Relaxed point defects in Ba3SnO4 (Pmn21)

Each is one defect in a periodic cell, named by the atoms that it adds and removes. Nearby atoms may have rearranged, and its site needn't be the most stable one. Unless it was free, the lattice is the bulk crystal's, which may come from another functional.

Si in place of one O atom (Ba24O31SiSn8, charge +1, atomic moments summing to 0.6 μB), loosely relaxed in r2SCAN:
64
Lattice="0 0 -11.1465 10.4525 0 -5.5732 0 -11.1224 -5.5732" pbc="T T T"
Ba 7.586 -9.305 -19.514
O 9.627 -10.807 -18.498
Sn 5.368 -9.761 -16.767
O 5.309 -6.237 -16.776
O 7.646 -4.164 -16.656
O 7.492 -9.608 -16.637
Ba 7.914 -6.868 -16.646
O 2.279 -9.952 -16.51
Ba 10.444 -9.534 -16.471
O 5.114 -9.527 -14.767
O 5.302 -4.03 -14.651
Si 9.322 -0.555 -14.302
Ba 5.177 -6.863 -14.005
O 7.885 -1.403 -13.977
Ba 7.76 -9.64 -13.948
Ba 7.982 -4.215 -13.909
Ba 2.593 -9.798 -13.842
Sn 0.259 -7.045 -13.811
O 2.435 -6.996 -13.795
O 7.64 -6.879 -13.841
Ba 2.663 -4.244 -13.845
Ba 5.282 -1.516 -13.829
O 0.134 -7.007 -11.766
Ba 10.317 -9.824 -11.401
Sn 5.354 -9.725 -11.254
O 5.332 -6.131 -11.349
O 7.503 -9.603 -11.22
Ba 7.842 -6.922 -11.155
Sn 5.518 -4.094 -11.189
O 5.361 -0.706 -11.216
Ba 2.833 -7.044 -11.074
Ba 0.048 -4.328 -11.126
O 7.74 -4.097 -11.121
Ba 2.49 -1.483 -11.077
Ba 8.063 -1.24 -11.126
O 2.402 -9.983 -11.037
O 2.525 -4.358 -10.986
O 5.134 -9.01 -9.359
O 5.384 -4.004 -9.15
Ba 5.216 -1.378 -8.611
O 0.039 -5.063 -8.481
O 0.06 -10.513 -8.402
Ba 2.802 -9.777 -8.359
Ba 5.228 -6.63 -8.352
Ba 8.027 -4.062 -8.356
O 7.673 -1.24 -8.434
Sn 0.244 -7.07 -8.296
Ba 2.789 -4.362 -8.31
O 2.431 -7.027 -8.226
O 7.684 -6.742 -8.232
O 2.591 -1.341 -8.226
Sn 0.658 -2.157 -7.941
O 0.075 -7.13 -6.246
Ba 7.835 -1.383 -5.771
Ba 2.725 -7.179 -5.485
Ba 0.097 -4.545 -5.527
Sn 5.432 -4.183 -5.544
Ba 2.884 -1.518 -5.475
O 2.556 -4.437 -5.365
O 5.323 -0.606 -5.221
O 0.089 -5.02 -2.87
Sn 0.327 -1.409 -2.928
O 2.527 -1.395 -2.707
O 0.025 -1.795 -0.964

Si in place of one O atom (Ba24O31SiSn8, charge +3, atomic moments summing to 0.6 μB), relaxed in r2SCAN:
64
Lattice="0 0 -11.1465 10.4525 0 -5.5732 0 -11.1224 -5.5732" pbc="T T T"
Sn 9.692 -7.655 -19.495
Ba 7.622 -10.028 -19.438
Ba 10.322 -9.996 -16.761
Sn 5.423 -9.679 -16.69
O 5.331 -6.204 -16.748
O 2.377 -9.764 -16.621
O 7.603 -9.774 -16.584
O 7.831 -4.257 -16.624
Ba 7.897 -6.972 -16.533
Ba 10.383 -3.881 -16.412
O 5.186 -9.677 -14.664
O 5.405 -4.045 -14.659
O 0.005 -10.548 -14.055
O 10.446 -10.479 -14.059
Ba 2.864 -3.888 -14.112
Ba 5.188 -6.912 -13.951
Ba 5.168 -1.346 -13.988
Ba 2.569 -9.678 -13.874
Ba 7.865 -9.73 -13.894
O 7.648 -6.921 -13.861
O 2.393 -6.809 -13.921
Ba 7.898 -4.13 -13.813
O 7.624 -1.469 -13.824
Si 1.056 -6.071 -13.276
O 1.667 -5.284 -11.965
O 0.044 -1.417 -11.823
O 5.256 -0.591 -11.388
Ba 10.321 -9.787 -11.164
Sn 5.422 -9.715 -11.194
Ba 7.864 -7.002 -11.231
O 5.311 -6.227 -11.218
Ba 10.44 -4.23 -11.184
O 2.328 -9.778 -11.121
O 7.584 -4.182 -11.051
Ba 7.826 -1.428 -11.068
Ba 2.669 -1.156 -11.065
O 7.572 -9.795 -11.046
Sn 5.453 -4.207 -11.017
Ba 2.947 -7.261 -10.892
O 5.123 -9.498 -9.172
O 5.33 -4.149 -8.982
Sn 0.325 -6.855 -8.438
O 0.18 -4.813 -8.375
Ba 5.185 -1.31 -8.357
Ba 2.595 -9.712 -8.275
O 2.533 -6.84 -8.26
Ba 8.012 -4.056 -8.301
Sn 0.232 -1.435 -8.325
O 2.441 -1.343 -8.258
Ba 5.317 -6.904 -8.24
O 7.835 -6.715 -8.163
O 7.646 -1.347 -8.24
Ba 2.792 -4.131 -8.047
O 0.068 -7.112 -6.44
O 0 -1.527 -6.288
O 5.233 -0.632 -5.671
Sn 5.607 -4.177 -5.55
Ba 7.82 -1.381 -5.569
Ba 2.595 -7.018 -5.515
O 2.483 -4.151 -5.524
Ba 2.641 -1.289 -5.547
O 0.351 -4.931 -3.074
Sn 0.204 -1.384 -2.724
O 2.422 -1.281 -2.654

Si in place of one O atom (Ba24O31SiSn8, charge -2), loosely relaxed in r2SCAN:
64
Lattice="0 0 -11.1465 10.4525 0 -5.5732 0 -11.1224 -5.5732" pbc="T T T"
Ba 8.059 -9.496 -19.334
Si 10.162 -6.951 -17.351
O 2.526 -9.816 -16.611
O 7.554 -9.832 -16.554
Sn 5.359 -9.72 -16.597
Ba 7.276 -6.886 -16.557
O 7.477 -4.081 -16.644
Ba 10.399 -9.95 -16.535
Ba 10.43 -4.001 -16.425
O 5.135 -4.488 -14.72
O 5.227 -9.736 -14.537
O 0.02 -10.592 -14.165
Sn 0.296 -7.086 -14.173
O 10.446 -5.004 -14.063
O 2.554 -6.936 -14.035
Ba 2.473 -4.251 -13.963
Ba 7.746 -4.226 -13.951
Ba 5.225 -1.279 -13.963
Ba 2.54 -9.73 -13.873
Ba 7.939 -9.675 -13.885
O 7.585 -6.945 -13.915
O 7.648 -1.526 -13.798
Ba 5.136 -7.029 -13.669
O 0.098 -1.388 -11.749
O 5.356 -6.104 -11.253
O 5.246 -0.609 -11.316
Ba 2.706 -6.999 -11.139
Ba 8.11 -6.886 -11.148
O 7.711 -4.163 -11.087
Sn 5.536 -4.076 -11.147
Ba 2.739 -1.459 -11.072
Ba 7.87 -1.416 -11.106
O 2.438 -9.774 -10.984
Sn 5.553 -9.66 -11.013
O 7.72 -9.727 -11.014
O 2.461 -4.155 -11.007
O 5.361 -3.928 -9.12
O 5.348 -9.732 -8.961
Ba 5.175 -6.939 -8.676
O 7.569 -6.952 -8.618
Sn 0.215 -7.054 -8.459
O 2.419 -6.941 -8.456
O 0.085 -10.559 -8.371
Ba 2.677 -9.729 -8.29
Ba 8.092 -4.393 -8.268
Ba 2.831 -4.245 -8.319
Sn 0.251 -1.459 -8.309
Ba 5.3 -1.332 -8.305
O 2.466 -1.366 -8.245
O 7.768 -1.273 -8.208
O 0.184 -7.001 -6.38
O 5.013 -5.827 -6.363
O 0.064 -1.39 -6.265
Ba 0.011 -4.149 -5.917
O 5.328 -0.539 -5.679
Ba 0.04 -9.755 -5.62
Ba 2.69 -6.915 -5.589
Sn 5.254 -3.972 -5.565
O 2.484 -4.067 -5.54
Ba 2.707 -1.373 -5.51
Ba 7.928 -1.346 -5.485
O 0.05 -5.12 -3.631
O 2.462 -1.377 -2.674
Sn 0.215 -1.454 -2.647

Si in place of one O atom (Ba24O31SiSn8, charge -1, atomic moments summing to 0.5 μB), loosely relaxed in r2SCAN:
64
Lattice="0 0 -11.1465 10.4525 0 -5.5732 0 -11.1224 -5.5732" pbc="T T T"
Ba 8.047 -9.512 -19.315
Si 10.059 -7.015 -17.358
O 7.468 -4.09 -16.661
Ba 10.393 -10.036 -16.576
O 2.533 -9.824 -16.597
O 7.537 -9.849 -16.562
Sn 5.345 -9.729 -16.601
Ba 7.209 -6.87 -16.526
Ba 10.412 -3.974 -16.442
O 5.162 -4.566 -14.747
O 5.236 -9.717 -14.542
Sn 0.371 -7.045 -14.176
O 0.032 -10.564 -14.102
O 2.546 -6.928 -14.019
Ba 2.543 -4.209 -13.969
Ba 5.221 -1.234 -13.969
Ba 2.575 -9.745 -13.868
Ba 7.946 -9.668 -13.9
O 7.608 -6.944 -13.862
Ba 7.745 -4.213 -13.947
O 7.639 -1.524 -13.799
Ba 5.147 -7.045 -13.638
O 0.087 -1.401 -11.786
O 5.23 -0.617 -11.312
Ba 2.662 -6.962 -11.151
O 5.314 -6.126 -11.22
Sn 5.528 -4.094 -11.16
Ba 8.102 -6.902 -11.116
O 7.694 -4.194 -11.089
Ba 2.732 -1.462 -11.086
Ba 7.836 -1.428 -11.115
O 2.408 -9.762 -10.994
Sn 5.554 -9.657 -11.017
O 7.715 -9.722 -11.002
O 2.418 -4.205 -11.031
O 5.365 -3.899 -9.14
O 5.348 -9.717 -8.965
Ba 5.198 -6.953 -8.669
Sn 0.227 -6.985 -8.515
O 2.415 -6.927 -8.458
O 7.611 -6.935 -8.502
O 0.025 -4.944 -8.453
O 0.081 -10.497 -8.375
Ba 2.665 -9.718 -8.31
Ba 8.045 -4.33 -8.264
Ba 2.85 -4.225 -8.308
Sn 0.248 -1.45 -8.335
O 2.461 -1.372 -8.256
Ba 5.299 -1.31 -8.316
O 7.766 -1.278 -8.206
O 0.136 -7.158 -6.467
O 4.989 -5.816 -6.384
O 0.055 -1.463 -6.293
Ba 0.005 -4.138 -5.858
O 5.319 -0.532 -5.685
Ba 0.042 -9.787 -5.596
Ba 2.699 -6.931 -5.617
Sn 5.253 -3.975 -5.566
O 2.477 -4.095 -5.537
Ba 2.717 -1.387 -5.526
Ba 7.909 -1.339 -5.49
O 0.074 -5.067 -3.508
Sn 0.205 -1.413 -2.681
O 2.456 -1.362 -2.69

Cs in place of one Ba atom (Ba23CsO32Sn8, charge -1), relaxed in r2SCAN:
64
Lattice="0 0 -11.1465 10.4525 0 -5.5732 0 -11.1224 -5.5732" pbc="T T T"
Ba 7.881 -9.695 -19.474
O 5.22 -6.178 -16.871
Ba 10.378 -4.273 -16.808
O 7.947 -9.758 -16.655
Sn 5.03 -9.719 -16.727
Ba 7.819 -7.052 -16.711
O 2.876 -9.804 -16.591
O 7.634 -4.208 -16.638
O 5.254 -9.649 -14.678
O 5.259 -4.077 -14.676
Ba 7.937 -9.726 -13.975
Ba 5.225 -6.942 -13.968
Ba 5.201 -1.307 -13.987
O 0.058 -10.46 -13.895
Ba 2.656 -9.71 -13.859
Sn 0.203 -6.958 -13.915
Ba 2.678 -4.165 -13.894
Ba 7.891 -4.118 -13.912
O 7.66 -1.333 -13.876
O 2.443 -6.9 -13.841
O 7.679 -6.882 -13.844
O 0.045 -7.017 -11.87
O 5.257 -6.183 -11.303
O 5.191 -0.643 -11.314
Ba 0.053 -9.749 -11.249
Sn 5.361 -9.71 -11.152
O 7.557 -9.762 -11.069
Ba 7.904 -6.995 -11.128
Ba 2.682 -6.932 -11.107
O 2.414 -4.227 -11.053
O 7.636 -4.221 -11.058
Sn 5.455 -4.147 -11.149
Ba 10.38 -4.149 -11.12
Ba 2.577 -1.482 -11.147
Ba 7.867 -1.276 -11.148
O 2.576 -9.803 -11.031
O 5.2 -9.647 -9.096
O 5.234 -4.077 -9.109
O 0.024 -10.617 -8.698
O 0.013 -4.903 -8.626
Ba 2.547 -9.732 -8.403
Ba 5.181 -6.944 -8.391
Ba 2.619 -4.154 -8.356
Sn 0.206 -1.365 -8.373
Ba 5.195 -1.327 -8.426
Sn 0.163 -6.916 -8.329
O 2.413 -6.885 -8.278
O 7.639 -6.892 -8.272
Ba 7.853 -4.13 -8.33
O 7.654 -1.36 -8.304
O 2.437 -1.335 -8.306
O 0.044 -1.558 -6.353
O 0.029 -6.735 -6.302
O 5.239 -0.633 -5.756
Cs 0.043 -9.739 -5.642
Sn 5.449 -4.144 -5.57
Ba 2.676 -1.449 -5.562
Ba 7.929 -1.311 -5.588
Ba 2.604 -6.872 -5.539
O 2.419 -4.218 -5.46
O 0.026 -4.929 -2.911
Sn 0.206 -1.506 -2.896
O 2.438 -1.365 -2.738
O 0.022 -1.682 -0.877

Cs in place of one Ba atom (Ba23CsO32Sn8, charge +1), loosely relaxed in r2SCAN:
64
Lattice="0 0 -11.1465 10.4525 0 -5.5732 0 -11.1224 -5.5732" pbc="T T T"
Ba 7.951 -9.662 -19.581
O 3.502 -9.347 -17.087
O 7.206 -9.583 -16.882
Ba 10.375 -4.283 -16.861
Ba 10.328 -9.745 -16.779
O 5.259 -6.282 -16.841
Ba 7.883 -6.93 -16.683
O 7.635 -4.208 -16.659
Sn 5.279 -9.956 -16.484
O 5.264 -4.11 -14.702
O 5.256 -9.655 -14.531
O 10.42 -10.611 -14.291
O 10.439 -4.936 -14.271
Sn 0.205 -6.976 -13.952
Ba 5.208 -1.352 -13.998
O 0.08 -10.428 -13.854
O 2.433 -6.916 -13.863
Ba 5.215 -6.904 -13.945
Ba 2.665 -4.182 -13.937
Ba 7.909 -4.144 -13.916
Ba 7.953 -9.731 -13.81
O 7.675 -6.91 -13.845
O 7.669 -1.292 -13.833
Ba 2.65 -9.71 -13.706
O 0.03 -7.064 -11.905
O 5.265 -6.21 -11.286
Sn 5.423 -4.169 -11.162
O 5.2 -0.783 -11.191
O 7.625 -9.769 -11.111
O 2.317 -9.733 -11.133
Sn 5.44 -9.749 -11.079
Ba 2.642 -6.915 -11.11
Ba 7.928 -6.95 -11.117
O 2.408 -4.184 -11.1
O 7.635 -4.154 -11.08
Ba 10.394 -4.174 -11.127
Ba 2.591 -1.616 -11.142
Ba 7.895 -1.416 -11.125
O 5.213 -4.086 -9.124
O 5.248 -9.636 -9.012
Ba 2.538 -9.72 -8.489
Sn 0.153 -6.942 -8.35
Ba 5.166 -6.921 -8.39
Ba 2.565 -4.174 -8.362
Ba 7.864 -4.158 -8.352
Sn 0.201 -1.339 -8.354
O 2.387 -6.868 -8.319
O 7.632 -6.862 -8.276
Ba 5.179 -1.458 -8.265
O 2.432 -1.287 -8.328
O 7.638 -1.297 -8.307
O 0.02 -6.756 -6.326
O 0.021 -1.537 -6.331
Cs 0.248 -9.753 -5.617
Sn 5.441 -4.207 -5.588
O 5.245 -0.668 -5.605
Ba 2.598 -6.825 -5.549
O 2.437 -4.157 -5.518
Ba 2.606 -1.457 -5.541
Ba 7.979 -1.371 -5.537
O 0.031 -4.946 -2.948
Sn 0.195 -1.494 -2.869
O 2.422 -1.334 -2.723
O 0.031 -1.642 -0.845

Cs in place of one Ba atom (Ba23CsO32Sn8, charge +3), loosely relaxed in r2SCAN:
64
Lattice="0 0 -11.1465 10.4525 0 -5.5732 0 -11.1224 -5.5732" pbc="T T T"
Ba 7.967 -9.743 -19.607
O 3.773 -9.007 -17.403
O 7.268 -9.601 -16.913
Ba 10.331 -9.749 -16.801
Ba 7.892 -6.934 -16.836
O 5.261 -6.261 -16.786
Ba 10.374 -4.255 -16.805
Sn 5.316 -9.875 -16.561
O 7.628 -4.227 -16.617
O 5.266 -4.119 -14.661
O 5.228 -9.558 -14.612
O 10.399 -10.53 -14.265
O 8.585 -7.307 -14.22
O 10.372 -4.744 -14.104
Ba 5.294 -6.896 -14.039
Ba 5.146 -1.257 -14.013
O 0.118 -10.433 -13.858
O 2.592 -6.918 -13.857
Ba 2.71 -4.154 -13.875
Ba 7.832 -3.905 -13.878
O 7.608 -1.325 -13.853
Ba 7.883 -9.887 -13.801
Sn 0.305 -6.961 -13.837
Ba 2.68 -9.751 -13.658
Sn 10.391 -6.666 -13.694
O 10.442 -1.53 -11.909
O 0.112 -7.052 -11.783
O 10.354 -6.766 -11.728
O 5.329 -6.138 -11.56
O 5.102 -0.693 -11.221
O 2.342 -9.76 -11.138
O 7.633 -9.778 -11.123
Sn 5.444 -9.735 -11.116
Ba 2.75 -6.908 -11.123
O 2.413 -4.208 -11.053
O 7.63 -4.162 -11.057
Sn 5.43 -4.144 -11.13
Ba 2.557 -1.643 -11.137
Ba 7.85 -1.373 -11.123
Ba 10.364 -4.096 -11.009
Ba 7.807 -6.957 -10.923
O 5.263 -9.65 -9.064
O 5.184 -4.296 -9.09
Ba 2.539 -9.77 -8.522
O 1.853 -7.117 -8.488
O 7.611 -1.397 -8.352
Sn 0.21 -1.345 -8.358
O 7.527 -6.952 -8.32
Ba 2.592 -4.173 -8.328
Ba 7.815 -4.153 -8.326
Ba 5.15 -1.508 -8.318
O 2.428 -1.384 -8.316
Ba 5.084 -7.049 -8.196
O 5.225 -0.643 -5.715
Cs 0.23 -9.752 -5.604
Sn 5.445 -4.191 -5.553
Ba 7.945 -1.377 -5.566
Ba 2.551 -6.806 -5.457
O 2.419 -4.217 -5.544
Ba 2.608 -1.478 -5.542
Sn 0.186 -1.452 -2.868
O 0.061 -4.948 -2.835
O 2.392 -1.342 -2.722
O 0.004 -1.63 -0.854

Cs in place of one Ba atom (Ba23CsO32Sn8, atomic moments summing to 0.7 μB), loosely relaxed in r2SCAN:
64
Lattice="0 0 -11.1465 10.4525 0 -5.5732 0 -11.1224 -5.5732" pbc="T T T"
Ba 7.884 -9.697 -19.427
O 5.231 -6.19 -16.857
Ba 10.348 -4.26 -16.831
O 2.885 -9.769 -16.664
Sn 5.027 -9.736 -16.695
O 8.132 -9.747 -16.693
Ba 7.864 -7.062 -16.712
O 7.628 -4.178 -16.651
O 5.253 -4.055 -14.697
O 5.236 -9.614 -14.636
Ba 2.612 -9.693 -13.959
Ba 7.946 -9.723 -14.004
Ba 5.232 -6.898 -14.014
O 0.045 -10.462 -13.885
Sn 0.194 -6.966 -13.925
O 7.691 -6.872 -13.854
Ba 2.66 -4.175 -13.901
Ba 7.91 -4.12 -13.925
Ba 5.201 -1.375 -13.904
O 7.663 -1.306 -13.87
O 2.445 -6.899 -13.847
O 0.063 -7.036 -11.879
O 5.256 -6.243 -11.315
Ba 0.185 -9.755 -11.226
Cs 10.427 -9.752 -11.197
O 7.351 -9.693 -11.163
Sn 5.452 -4.185 -11.168
O 5.196 -0.659 -11.218
O 2.955 -9.706 -11.136
Ba 7.887 -6.993 -11.131
Ba 2.66 -6.842 -11.099
O 2.392 -4.192 -11.08
O 7.622 -4.22 -11.074
Ba 10.356 -4.171 -11.122
Ba 2.556 -1.503 -11.13
Ba 7.913 -1.265 -11.128
Sn 5.19 -9.819 -11.046
O 5.22 -4.106 -9.134
O 5.16 -9.645 -9.029
O 0.065 -10.614 -8.717
O 0.013 -4.929 -8.666
Ba 5.186 -6.918 -8.371
Ba 2.594 -4.162 -8.362
Sn 0.201 -1.369 -8.355
Ba 5.188 -1.358 -8.434
Ba 2.546 -9.723 -8.305
Sn 0.151 -6.938 -8.34
O 2.412 -6.9 -8.282
O 7.65 -6.879 -8.274
Ba 7.85 -4.132 -8.34
O 2.431 -1.312 -8.297
O 7.647 -1.329 -8.292
O 0.019 -6.746 -6.313
O 0.067 -1.542 -6.33
O 5.207 -0.702 -5.695
Sn 5.452 -4.149 -5.589
Ba 2.669 -1.55 -5.554
Ba 7.904 -1.319 -5.589
Ba 2.584 -6.841 -5.543
O 2.396 -4.206 -5.487
O 0.02 -4.938 -2.918
Sn 0.21 -1.508 -2.885
O 2.436 -1.354 -2.734
O 0.013 -1.638 -0.861

Cs in place of one Ba atom (Ba23CsO32Sn8, charge +2, atomic moments summing to 0.7 μB), loosely relaxed in r2SCAN:
64
Lattice="0 0 -11.1465 10.4525 0 -5.5732 0 -11.1224 -5.5732" pbc="T T T"
Ba 7.97 -9.709 -19.603
O 3.734 -9.098 -17.336
O 7.278 -9.589 -16.884
Ba 10.369 -4.261 -16.851
Ba 10.346 -9.778 -16.81
Ba 7.909 -6.921 -16.774
O 5.272 -6.268 -16.784
O 7.636 -4.216 -16.644
Sn 5.329 -9.9 -16.527
O 5.283 -4.105 -14.676
O 5.25 -9.58 -14.579
O 10.4 -10.576 -14.289
O 10.362 -4.872 -14.227
Ba 5.35 -6.896 -13.998
Ba 5.168 -1.289 -14.002
O 0.113 -10.44 -13.867
Sn 0.288 -6.977 -13.902
O 8.09 -6.982 -13.92
O 2.533 -6.924 -13.865
Ba 2.713 -4.185 -13.91
Ba 7.882 -3.994 -13.894
Ba 7.921 -9.829 -13.801
Sn 10.354 -6.836 -13.822
O 7.634 -1.293 -13.837
Ba 2.694 -9.727 -13.663
O 0.084 -7.081 -11.853
O 10.371 -6.761 -11.816
O 5.29 -6.163 -11.461
O 5.15 -0.721 -11.197
O 7.637 -9.782 -11.119
O 2.344 -9.749 -11.138
Sn 5.447 -9.747 -11.108
Ba 2.711 -6.913 -11.109
O 2.405 -4.2 -11.084
O 7.62 -4.152 -11.058
Sn 5.407 -4.148 -11.14
Ba 10.379 -4.142 -11.059
Ba 2.583 -1.647 -11.137
Ba 7.87 -1.398 -11.12
Ba 7.843 -6.954 -11
O 5.264 -9.647 -9.051
O 5.177 -4.221 -9.097
Ba 2.514 -9.724 -8.52
O 2.111 -6.96 -8.378
Sn 0.219 -1.353 -8.357
O 7.547 -6.914 -8.286
Ba 2.531 -4.215 -8.347
Ba 7.821 -4.175 -8.336
Ba 5.145 -1.513 -8.299
O 7.608 -1.352 -8.328
O 2.429 -1.328 -8.324
Ba 5.093 -7.018 -8.228
O 0.007 -1.541 -6.334
O 5.235 -0.66 -5.669
Cs 0.243 -9.752 -5.608
Sn 5.451 -4.194 -5.567
Ba 7.96 -1.38 -5.553
Ba 2.549 -6.814 -5.525
O 2.426 -4.189 -5.523
Ba 2.611 -1.485 -5.539
O 0.049 -4.958 -2.89
Sn 0.206 -1.477 -2.864
O 2.406 -1.337 -2.718
O 0.024 -1.621 -0.845
